Relaxed structures: bilayer Ni2SbSe2

The layers stand free in vacuum.

One layer alone (Ni2SbSe2), relaxed in r2SCAN+rVV10:
5
Lattice="3.7229 0 0 -1.8614 3.2241 0 0 0 27" pbc="T T F"
Se 0 2.149 14.82
Ni 0 0 15.894
Sb 1.861 1.075 17.257
Ni 0 0 18.62
Se 0 2.149 19.694
